Relaxed structures: La(001) on TiC(001) (rock salt structure)

The metal film is strained to fit the substrate, and the learned potential PET-MAD placed it. DFT then relaxed the substrate's upper half and the film's two nearest planes, with the rest of the film rigid.

The strained film alone (36 La atoms), relaxed in r2SCAN+rVV10:
36
Lattice="-6.1106 9.1659 0 -9.1659 -6.1106 0 0 0 28.4179" pbc="T T F"
La -8.198 -3.103 15.079
La -5.148 -1.068 15.093
La -10.214 0.009 15.095
La -2.037 0.952 15.111
La -7.181 2.037 15.064
La -12.254 3.011 15.109
La -4.063 4.034 15.053
La -9.18 5.062 15.079
La -6.087 7.053 15.097
La -4.617 1.485 17.537
La -6.636 4.547 17.544
La -8.691 -5.675 17.593
La -5.666 -3.554 17.558
La -10.708 -2.603 17.556
La -2.582 -1.585 17.617
La -7.685 -0.535 17.587
La -12.694 0.446 17.572
La -9.696 2.567 17.582
La -8.167 -3.092 20.092
La -5.111 -1.055 20.092
La -10.203 -0.036 20.092
La -2.056 0.982 20.092
La -7.148 2.001 20.092
La -12.24 3.019 20.092
La -4.093 4.037 20.092
La -9.185 5.056 20.092
La -6.13 7.093 20.092
La -8.676 -5.638 22.707
La -5.621 -3.601 22.707
La -10.713 -2.582 22.707
La -2.565 -1.564 22.707
La -7.657 -0.545 22.707
La -12.75 0.473 22.707
La -4.602 1.491 22.707
La -9.694 2.51 22.707
La -6.639 4.547 22.707

The substrate's slab alone (52 C and 52 Ti atoms), relaxed in r2SCAN+rVV10:
104
Lattice="-6.1106 9.1659 0 -9.1659 -6.1106 0 0 0 28.4179" pbc="T T F"
C -7.638 -4.584 5.5
C -10.693 -1.529 5.5
C -7.638 -1.529 5.5
C -4.583 -1.529 5.5
C -13.749 1.527 5.5
C -10.693 1.527 5.5
C -7.638 1.527 5.5
C -4.583 1.527 5.5
C -1.527 1.527 5.5
C -10.693 4.582 5.5
C -7.638 4.582 5.5
C -4.583 4.582 5.5
C -7.638 7.637 5.5
Ti -9.165 -3.056 5.599
Ti -6.11 -3.056 5.599
Ti -12.221 0 5.599
Ti -9.165 0 5.599
Ti -6.11 0 5.599
Ti -3.055 0 5.599
Ti 0 0 5.599
Ti -12.221 3.055 5.599
Ti -9.165 3.055 5.599
Ti -6.11 3.055 5.599
Ti -3.055 3.055 5.599
Ti -9.165 6.11 5.599
Ti -6.11 6.11 5.599
Ti -7.638 -4.583 7.687
C -9.166 -3.055 7.687
C -6.111 -3.055 7.687
Ti -10.694 -1.528 7.687
Ti -7.638 -1.528 7.687
Ti -4.583 -1.528 7.687
C -12.221 0 7.687
C -9.166 0 7.687
C -6.111 0 7.687
C -3.055 0 7.687
C 0 0 7.687
Ti -13.749 1.528 7.687
Ti -10.694 1.528 7.687
Ti -7.638 1.528 7.687
Ti -4.583 1.528 7.687
Ti -1.528 1.528 7.687
C -12.221 3.055 7.687
C -9.166 3.055 7.687
C -6.111 3.055 7.687
C -3.055 3.055 7.687
Ti -10.694 4.583 7.687
Ti -7.638 4.583 7.687
Ti -4.583 4.583 7.687
C -9.166 6.111 7.687
C -6.111 6.111 7.687
Ti -7.638 7.638 7.687
C -7.638 -4.583 9.84
Ti -9.166 -3.055 9.823
Ti -6.111 -3.055 9.823
C -10.694 -1.528 9.84
C -7.638 -1.528 9.84
C -4.583 -1.528 9.84
Ti -12.221 0 9.823
Ti -9.166 0 9.823
Ti -6.111 0 9.823
Ti -3.055 0 9.823
Ti 0 0 9.823
C -13.749 1.528 9.84
C -10.694 1.528 9.84
C -7.638 1.528 9.84
C -4.583 1.528 9.84
C -1.528 1.528 9.84
Ti -12.221 3.055 9.823
Ti -9.166 3.055 9.823
Ti -6.111 3.055 9.823
Ti -3.055 3.055 9.823
C -10.693 4.583 9.84
C -7.638 4.583 9.84
C -4.583 4.583 9.84
Ti -9.166 6.111 9.823
Ti -6.111 6.111 9.823
C -7.638 7.638 9.84
Ti -7.638 -4.583 11.922
Ti -10.694 -1.528 11.922
Ti -7.638 -1.528 11.922
Ti -4.583 -1.528 11.922
Ti -13.749 1.528 11.922
Ti -10.694 1.528 11.922
Ti -7.638 1.528 11.922
Ti -4.583 1.528 11.922
Ti -1.528 1.528 11.922
Ti -10.694 4.583 11.922
Ti -7.638 4.583 11.922
Ti -4.583 4.583 11.922
Ti -7.638 7.638 11.922
C -9.166 -3.054 12.025
C -6.111 -3.054 12.025
C -12.222 0.001 12.025
C -9.166 0.001 12.025
C -6.111 0.001 12.025
C -3.056 0.001 12.025
C 0 0.001 12.025
C -12.222 3.056 12.025
C -9.166 3.056 12.025
C -6.111 3.056 12.025
C -3.056 3.056 12.025
C -9.166 6.112 12.025
C -6.111 6.112 12.025

The strained film alone (36 La atoms), relaxed in r2SCAN+rVV10:
36
Lattice="-6.1106 9.1659 0 -9.1659 -6.1106 0 0 0 28.4179" pbc="T T F"
La -8.502 -3.409 14.486
La -5.447 -1.373 14.485
La -10.539 -0.354 14.486
La -2.391 0.664 14.485
La -7.484 1.683 14.485
La -12.576 2.701 14.486
La -4.429 3.72 14.485
La -9.521 4.738 14.486
La -6.465 6.775 14.486
La -9.012 -5.955 16.996
La -5.956 -3.918 16.996
La -11.048 -2.9 16.996
La -2.901 -1.881 16.996
La -7.993 -0.863 16.996
La -13.085 0.155 16.996
La -4.938 1.174 16.996
La -10.03 2.192 16.996
La -6.974 4.229 16.996
La -8.502 -3.409 19.512
La -5.447 -1.372 19.512
La -10.539 -0.354 19.512
La -2.392 0.664 19.512
La -7.484 1.683 19.512
La -12.576 2.701 19.512
La -4.429 3.72 19.512
La -9.521 4.738 19.512
La -6.465 6.775 19.512
La -9.012 -5.955 22.127
La -5.956 -3.918 22.127
La -11.048 -2.9 22.127
La -2.901 -1.882 22.127
La -7.993 -0.863 22.127
La -13.085 0.155 22.127
La -4.938 1.174 22.127
La -10.03 2.192 22.127
La -6.975 4.229 22.127
